Relaxed structures from a DFT study of NH2 adsorbed on Mo(110) precovered with 12.5 CO per nm²

They can include metastable forms and reference structures, such as a clean host or a free molecule. Learned potentials proposed many of the starting structures, and made any amorphous part.

A slab (C14H2Mo64NO14), relaxed in rev-vdW-DF2 with the first 32 atoms held:
95
Lattice="10.9074 0 0 -3.6358 10.2836 0 0 0 22.5" pbc="T T F"
Mo 0 0 6
Mo 2.727 0 6
Mo 5.454 0 6
Mo 8.181 0 6
Mo -0.909 2.571 6
Mo 1.818 2.571 6
Mo 4.545 2.571 6
Mo 7.272 2.571 6
Mo -1.818 5.142 6
Mo 0.909 5.142 6
Mo 3.636 5.142 6
Mo 6.363 5.142 6
Mo -2.727 7.713 6
Mo 0 7.713 6
Mo 2.727 7.713 6
Mo 5.454 7.713 6
Mo 0.909 1.285 8.226
Mo 3.636 1.285 8.226
Mo 6.363 1.285 8.226
Mo 9.089 1.285 8.226
Mo 0 3.856 8.226
Mo 2.727 3.856 8.226
Mo 5.454 3.856 8.226
Mo 8.181 3.856 8.226
Mo -0.909 6.427 8.226
Mo 1.818 6.427 8.226
Mo 4.545 6.427 8.226
Mo 7.272 6.427 8.226
Mo -1.818 8.998 8.226
Mo 0.909 8.998 8.226
Mo 3.636 8.998 8.226
Mo 6.363 8.998 8.226
Mo 2.728 0.003 10.448
Mo 4.549 2.574 10.447
Mo 7.274 2.566 10.441
Mo 0.922 5.121 10.426
Mo 3.635 5.14 10.438
Mo 2.726 7.713 10.446
Mo 5.438 7.73 10.425
Mo 8.182 0.001 10.452
Mo -0.907 2.565 10.452
Mo 1.822 2.565 10.454
Mo -1.797 5.136 10.455
Mo 6.374 5.159 10.459
Mo -0.025 7.702 10.481
Mo 8.172 7.709 10.473
Mo -3.62 10.275 10.463
Mo 1.823 10.279 10.451
Mo -0.879 6.404 12.646
Mo 7.219 6.45 12.56
Mo 0.909 1.308 12.692
Mo 3.623 1.28 12.696
Mo 6.37 1.292 12.681
Mo 9.094 1.296 12.697
Mo -0.004 3.872 12.686
Mo 2.727 3.872 12.685
Mo 5.446 3.853 12.69
Mo 8.17 3.867 12.676
Mo 1.822 6.436 12.669
Mo 4.575 6.448 12.665
Mo 0.92 9.014 12.677
Mo 3.649 8.998 12.687
Mo 6.352 9.014 12.697
Mo -1.859 8.946 12.818
C 7.348 4.791 14.256
N -1.669 7.362 14.33
C -0.844 4.532 14.416
C 0.159 9.667 14.436
C 5.586 1.827 14.477
C 0.104 1.925 14.461
C 2.841 1.9 14.468
C 8.291 1.936 14.46
C 4.658 4.368 14.487
C 1.923 4.488 14.452
C 1.216 7.105 14.47
C 2.907 9.54 14.499
C -2.627 9.668 14.548
C 4.146 7.012 14.574
C 5.642 9.458 14.55
H 8.393 7.053 14.833
H -1.007 7.576 15.092
O 7.172 5.372 15.274
O -1.027 4.747 15.548
O 5.431 1.915 15.626
O 2.69 2.018 15.615
O -0.047 2.08 15.605
O 8.136 2.12 15.599
O 4.511 4.453 15.636
O 1.755 4.594 15.599
O 1.01 7.222 15.612
O 2.756 9.642 15.646
O 0.014 9.745 15.594
O 4.035 7.138 15.719
O 5.489 9.596 15.692
O -2.729 9.795 15.699

A slab (C14H2Mo64NO14), relaxed in rev-vdW-DF2 with the first 32 atoms held:
95
Lattice="10.9074 0 0 -3.6358 10.2836 0 0 0 22.5" pbc="T T F"
Mo 0 0 6
Mo 2.727 0 6
Mo 5.454 0 6
Mo 8.181 0 6
Mo -0.909 2.571 6
Mo 1.818 2.571 6
Mo 4.545 2.571 6
Mo 7.272 2.571 6
Mo -1.818 5.142 6
Mo 0.909 5.142 6
Mo 3.636 5.142 6
Mo 6.363 5.142 6
Mo -2.727 7.713 6
Mo 0 7.713 6
Mo 2.727 7.713 6
Mo 5.454 7.713 6
Mo 0.909 1.285 8.226
Mo 3.636 1.285 8.226
Mo 6.363 1.285 8.226
Mo 9.089 1.285 8.226
Mo 0 3.856 8.226
Mo 2.727 3.856 8.226
Mo 5.454 3.856 8.226
Mo 8.181 3.856 8.226
Mo -0.909 6.427 8.226
Mo 1.818 6.427 8.226
Mo 4.545 6.427 8.226
Mo 7.272 6.427 8.226
Mo -1.818 8.998 8.226
Mo 0.909 8.998 8.226
Mo 3.636 8.998 8.226
Mo 6.363 8.998 8.226
Mo 2.728 0.003 10.448
Mo 4.549 2.575 10.447
Mo 7.275 2.566 10.441
Mo 0.922 5.122 10.426
Mo 3.636 5.14 10.437
Mo 2.726 7.713 10.446
Mo 5.439 7.731 10.425
Mo 8.183 0.001 10.452
Mo -0.906 2.565 10.452
Mo 1.823 2.565 10.454
Mo -1.797 5.137 10.456
Mo 6.374 5.159 10.459
Mo -0.025 7.702 10.481
Mo 8.173 7.709 10.474
Mo -3.619 10.275 10.463
Mo 1.824 10.279 10.451
Mo -0.877 6.405 12.647
Mo 7.22 6.45 12.56
Mo 0.911 1.309 12.692
Mo 3.625 1.281 12.695
Mo 6.372 1.294 12.68
Mo 9.096 1.297 12.697
Mo -0.003 3.873 12.686
Mo 2.728 3.874 12.685
Mo 5.447 3.854 12.69
Mo 8.172 3.867 12.676
Mo 1.823 6.437 12.669
Mo 4.576 6.449 12.665
Mo 0.921 9.016 12.676
Mo 3.651 8.999 12.688
Mo 6.354 9.015 12.697
Mo -1.857 8.947 12.818
C 7.353 4.797 14.254
N -1.659 7.367 14.332
C -0.841 4.535 14.416
C 0.164 9.673 14.436
C 5.595 1.833 14.478
C 0.112 1.928 14.462
C 2.849 1.906 14.469
C 8.298 1.94 14.46
C 4.662 4.373 14.487
C 1.926 4.492 14.452
C 1.225 7.111 14.47
C 2.913 9.543 14.5
C -2.622 9.672 14.548
C 4.156 7.018 14.574
C 5.649 9.463 14.552
H 8.404 7.058 14.837
H -0.995 7.581 15.092
O 7.176 5.383 15.269
O -1.024 4.751 15.548
O 5.441 1.921 15.626
O 2.7 2.026 15.616
O -0.038 2.084 15.606
O 8.145 2.125 15.6
O 4.516 4.458 15.636
O 1.759 4.599 15.599
O 1.022 7.23 15.613
O 2.762 9.646 15.647
O 0.019 9.752 15.593
O 4.047 7.144 15.719
O 5.497 9.601 15.694
O -2.722 9.799 15.7

A slab (C14H2Mo64NO14), relaxed in rev-vdW-DF2 with the first 32 atoms held:
95
Lattice="10.9074 0 0 -3.6358 10.2836 0 0 0 22.5" pbc="T T F"
Mo 0 0 6
Mo 2.727 0 6
Mo 5.454 0 6
Mo 8.181 0 6
Mo -0.909 2.571 6
Mo 1.818 2.571 6
Mo 4.545 2.571 6
Mo 7.272 2.571 6
Mo -1.818 5.142 6
Mo 0.909 5.142 6
Mo 3.636 5.142 6
Mo 6.363 5.142 6
Mo -2.727 7.713 6
Mo 0 7.713 6
Mo 2.727 7.713 6
Mo 5.454 7.713 6
Mo 0.909 1.285 8.226
Mo 3.636 1.285 8.226
Mo 6.363 1.285 8.226
Mo 9.089 1.285 8.226
Mo 0 3.856 8.226
Mo 2.727 3.856 8.226
Mo 5.454 3.856 8.226
Mo 8.181 3.856 8.226
Mo -0.909 6.427 8.226
Mo 1.818 6.427 8.226
Mo 4.545 6.427 8.226
Mo 7.272 6.427 8.226
Mo -1.818 8.998 8.226
Mo 0.909 8.998 8.226
Mo 3.636 8.998 8.226
Mo 6.363 8.998 8.226
Mo 2.731 0.004 10.447
Mo -0.896 2.551 10.426
Mo 1.818 2.569 10.438
Mo 0.908 5.142 10.446
Mo 3.621 5.16 10.425
Mo -2.725 7.716 10.448
Mo 1.821 10.278 10.441
Mo 4.557 2.588 10.459
Mo 7.293 2.566 10.456
Mo 6.355 5.138 10.473
Mo 9.065 5.131 10.481
Mo 0.006 7.708 10.451
Mo 2.729 7.713 10.452
Mo 5.471 7.704 10.462
Mo -3.631 10.278 10.454
Mo 4.547 10.278 10.452
Mo 8.212 3.835 12.647
Mo 5.402 3.879 12.56
Mo 0.91 1.303 12.685
Mo 3.63 1.283 12.689
Mo 6.354 1.295 12.676
Mo 9.087 1.302 12.686
Mo 0.004 3.866 12.669
Mo 2.757 3.878 12.665
Mo -0.896 6.445 12.676
Mo 1.833 6.428 12.687
Mo 4.536 6.443 12.696
Mo -1.828 8.994 12.695
Mo 0.919 9.006 12.681
Mo 3.643 9.008 12.697
Mo 6.365 9.021 12.692
Mo 7.233 6.377 12.818
C 5.537 2.223 14.256
N 7.424 4.796 14.33
C 8.25 1.966 14.416
C -1.65 7.104 14.436
C 2.846 1.802 14.487
C 0.11 1.924 14.451
C -0.601 4.541 14.468
C 1.1 6.974 14.501
C 6.474 7.108 14.548
C 0.141 9.546 14.478
C -2.604 9.621 14.468
C 2.845 9.644 14.463
C 5.565 9.643 14.461
C 2.323 4.441 14.572
C 3.837 6.877 14.555
H 6.579 4.486 14.833
H 8.087 5.009 15.091
O 5.359 2.808 15.272
O 8.067 2.183 15.548
O 2.7 1.886 15.637
O -0.057 2.032 15.599
O -0.806 4.659 15.611
O 0.949 7.078 15.648
O -1.793 7.185 15.594
O -0.013 9.634 15.626
O -2.754 9.741 15.615
O 2.691 9.828 15.602
O 5.416 9.799 15.606
O 2.21 4.566 15.718
O 3.685 7.012 15.698
O 6.375 7.235 15.7

A slab (C14H2Mo64NO14), relaxed in rev-vdW-DF2 with the first 32 atoms held:
95
Lattice="10.9074 0 0 -3.6358 10.2836 0 0 0 22.5" pbc="T T F"
Mo 0 0 6
Mo 2.727 0 6
Mo 5.454 0 6
Mo 8.181 0 6
Mo -0.909 2.571 6
Mo 1.818 2.571 6
Mo 4.545 2.571 6
Mo 7.272 2.571 6
Mo -1.818 5.142 6
Mo 0.909 5.142 6
Mo 3.636 5.142 6
Mo 6.363 5.142 6
Mo -2.727 7.713 6
Mo 0 7.713 6
Mo 2.727 7.713 6
Mo 5.454 7.713 6
Mo 0.909 1.285 8.226
Mo 3.636 1.285 8.226
Mo 6.363 1.285 8.226
Mo 9.089 1.285 8.226
Mo 0 3.856 8.226
Mo 2.727 3.856 8.226
Mo 5.454 3.856 8.226
Mo 8.181 3.856 8.226
Mo -0.909 6.427 8.226
Mo 1.818 6.427 8.226
Mo 4.545 6.427 8.226
Mo 7.272 6.427 8.226
Mo -1.818 8.998 8.226
Mo 0.909 8.998 8.226
Mo 3.636 8.998 8.226
Mo 6.363 8.998 8.226
Mo 8.179 0.007 10.442
Mo 1.841 2.559 10.439
Mo 7.27 2.572 10.444
Mo 6.359 5.138 10.442
Mo 9.071 5.155 10.437
Mo -0.008 7.726 10.436
Mo 2.711 7.71 10.448
Mo 5.446 7.719 10.436
Mo 8.177 7.714 10.444
Mo -3.636 10.282 10.433
Mo 2.726 0.005 10.461
Mo 5.45 0.007 10.452
Mo -0.889 2.589 10.467
Mo 4.536 2.575 10.464
Mo 0.923 5.135 10.5
Mo 3.622 5.137 10.467
Mo 0.009 3.814 12.595
Mo 4.583 6.464 12.628
Mo 0.919 1.32 12.688
Mo 3.625 1.272 12.706
Mo 6.36 1.277 12.686
Mo 9.09 1.272 12.683
Mo 8.195 3.845 12.673
Mo 5.467 3.859 12.696
Mo -0.928 6.422 12.666
Mo 1.786 6.409 12.676
Mo 7.258 6.424 12.684
Mo -1.833 8.999 12.678
Mo 0.903 8.975 12.69
Mo 3.628 8.985 12.682
Mo 6.38 9.009 12.678
Mo 2.761 3.878 12.793
C 9.193 3.267 14.347
C 6.349 3.265 14.44
N 2.364 5.309 14.379
C 5.266 5.78 14.414
C 1.687 8.26 14.423
C 4.404 8.345 14.444
C 4.344 0.602 14.491
C 7.088 0.633 14.473
C 9.81 0.615 14.468
C 3.585 3.161 14.518
C 7.983 5.794 14.475
C -0.284 5.862 14.465
C 7.159 8.395 14.454
C -1.061 8.566 14.511
C 1.548 1.141 14.618
H 3.159 5.594 14.956
H 1.652 5.034 15.063
O 9.555 3.196 15.458
O 4.488 0.445 15.635
O 7.218 0.509 15.621
O 9.923 0.491 15.619
O 6.553 3.161 15.583
O -0.081 5.644 15.593
O 8.099 5.641 15.622
O 5.322 5.652 15.577
O 1.847 8.024 15.555
O 4.551 8.231 15.594
O 7.288 8.265 15.604
O 3.743 3.086 15.669
O -0.903 8.465 15.657
O 1.707 1.089 15.762

A slab (C14H2Mo64NO14), relaxed in rev-vdW-DF2 with the first 32 atoms held:
95
Lattice="10.9074 0 0 -3.6358 10.2836 0 0 0 22.5" pbc="T T F"
Mo 0 0 6
Mo 2.727 0 6
Mo 5.454 0 6
Mo 8.181 0 6
Mo -0.909 2.571 6
Mo 1.818 2.571 6
Mo 4.545 2.571 6
Mo 7.272 2.571 6
Mo -1.818 5.142 6
Mo 0.909 5.142 6
Mo 3.636 5.142 6
Mo 6.363 5.142 6
Mo -2.727 7.713 6
Mo 0 7.713 6
Mo 2.727 7.713 6
Mo 5.454 7.713 6
Mo 0.909 1.285 8.226
Mo 3.636 1.285 8.226
Mo 6.363 1.285 8.226
Mo 9.089 1.285 8.226
Mo 0 3.856 8.226
Mo 2.727 3.856 8.226
Mo 5.454 3.856 8.226
Mo 8.181 3.856 8.226
Mo -0.909 6.427 8.226
Mo 1.818 6.427 8.226
Mo 4.545 6.427 8.226
Mo 7.272 6.427 8.226
Mo -1.818 8.998 8.226
Mo 0.909 8.998 8.226
Mo 3.636 8.998 8.226
Mo 6.363 8.998 8.226
Mo 5.452 0.006 10.441
Mo 9.998 2.569 10.447
Mo 3.652 5.125 10.425
Mo 6.365 5.142 10.446
Mo 5.455 7.716 10.438
Mo 8.169 7.734 10.426
Mo 4.541 10.281 10.447
Mo 2.726 0.007 10.451
Mo 10.903 0.006 10.454
Mo 1.802 2.58 10.462
Mo 4.544 2.571 10.452
Mo 7.267 2.577 10.452
Mo 0.918 5.147 10.473
Mo -1.791 5.154 10.481
Mo -0.02 7.719 10.456
Mo 2.716 7.697 10.459
Mo 1.872 6.407 12.56
Mo -0.936 6.452 12.647
Mo 0.911 1.265 12.691
Mo 3.632 1.278 12.697
Mo 6.356 1.281 12.681
Mo 9.104 1.292 12.695
Mo 2.74 3.845 12.696
Mo 8.172 3.842 12.677
Mo 5.442 3.859 12.688
Mo 4.518 6.41 12.665
Mo 7.271 6.421 12.67
Mo -1.812 8.985 12.686
Mo 0.92 8.991 12.676
Mo 3.645 9.003 12.69
Mo 6.365 8.984 12.685
Mo 0.043 3.909 12.817
N -0.138 5.494 14.327
C 1.744 8.07 14.258
C 8.934 3.187 14.436
C -0.969 8.324 14.415
C 1.716 0.646 14.459
C 4.435 0.651 14.463
C 7.139 0.747 14.478
C 9.885 0.669 14.467
C 0.81 3.18 14.545
C 6.184 3.319 14.5
C 7.889 5.751 14.465
C 7.169 8.366 14.451
C 4.432 8.492 14.488
C 3.447 3.426 14.556
C 4.971 5.856 14.571
H 0.71 5.801 14.828
H -0.798 5.283 15.091
O 1.921 7.493 15.278
O -0.787 8.108 15.547
O 1.867 0.491 15.604
O 4.59 0.47 15.603
O 10.036 0.55 15.614
O 7.295 0.661 15.626
O 9.079 3.108 15.593
O 6.337 3.218 15.646
O 8.1 5.635 15.607
O 7.337 8.258 15.598
O 4.58 8.409 15.637
O 0.911 3.055 15.697
O 3.6 3.297 15.698
O 5.092 5.734 15.716

A slab (C14Mo64O14), relaxed in rev-vdW-DF2 with the first 32 atoms held:
92
Lattice="10.9074 0 0 -3.6358 10.2836 0 0 0 22.5" pbc="T T F"
Mo 0 0 6
Mo 2.727 0 6
Mo 5.454 0 6
Mo 8.181 0 6
Mo -0.909 2.571 6
Mo 1.818 2.571 6
Mo 4.545 2.571 6
Mo 7.272 2.571 6
Mo -1.818 5.142 6
Mo 0.909 5.142 6
Mo 3.636 5.142 6
Mo 6.363 5.142 6
Mo -2.727 7.713 6
Mo 0 7.713 6
Mo 2.727 7.713 6
Mo 5.454 7.713 6
Mo 0.909 1.285 8.226
Mo 3.636 1.285 8.226
Mo 6.363 1.285 8.226
Mo 9.089 1.285 8.226
Mo 0 3.856 8.226
Mo 2.727 3.856 8.226
Mo 5.454 3.856 8.226
Mo 8.181 3.856 8.226
Mo -0.909 6.427 8.226
Mo 1.818 6.427 8.226
Mo 4.545 6.427 8.226
Mo 7.272 6.427 8.226
Mo -1.818 8.998 8.226
Mo 0.909 8.998 8.226
Mo 3.636 8.998 8.226
Mo 6.363 8.998 8.226
Mo 0.004 -0.001 10.444
Mo -0.895 2.558 10.447
Mo 1.818 2.569 10.445
Mo 3.622 5.15 10.445
Mo -2.718 7.728 10.41
Mo 2.738 0.006 10.451
Mo 4.558 2.593 10.464
Mo 7.291 2.575 10.464
Mo 0.911 5.139 10.454
Mo 6.341 5.149 10.459
Mo 9.084 5.12 10.466
Mo 0.005 7.706 10.451
Mo 2.732 7.706 10.461
Mo 5.45 7.712 10.45
Mo 1.824 10.279 10.452
Mo 4.547 10.276 10.456
Mo 8.164 3.847 12.603
Mo 5.437 3.87 12.63
Mo 0.899 1.284 12.689
Mo 3.628 1.282 12.691
Mo 6.364 1.301 12.687
Mo 9.091 1.281 12.68
Mo -0.015 3.847 12.682
Mo 2.734 3.858 12.69
Mo -0.94 6.418 12.683
Mo 1.813 6.413 12.694
Mo 4.537 6.406 12.711
Mo 7.223 6.355 12.663
Mo -1.842 8.979 12.681
Mo 0.914 8.989 12.688
Mo 3.643 8.989 12.704
Mo 6.357 8.972 12.681
C 0.042 1.886 14.438
C 8.214 1.853 14.425
C 5.501 2.034 14.374
C -0.892 4.463 14.408
C 6.551 5.449 14.353
C -1.862 7.012 14.409
C -2.641 9.603 14.447
C 2.78 1.802 14.464
C 1.049 6.95 14.502
C 0.119 9.535 14.476
C 2.859 9.54 14.501
C 2.172 4.426 14.561
C 3.975 6.741 14.644
C 5.596 9.232 14.552
O 6.386 5.042 15.443
O 5.311 2.334 15.487
O -1.211 4.535 15.528
O -2.1 7.104 15.547
O 2.617 1.877 15.613
O -0.117 2.004 15.587
O 8.039 2.092 15.552
O 0.858 7.05 15.644
O -0.042 9.632 15.622
O -2.77 9.735 15.596
O 2.699 9.694 15.642
O 2.002 4.534 15.702
O 5.441 9.317 15.698
O 3.841 6.827 15.787
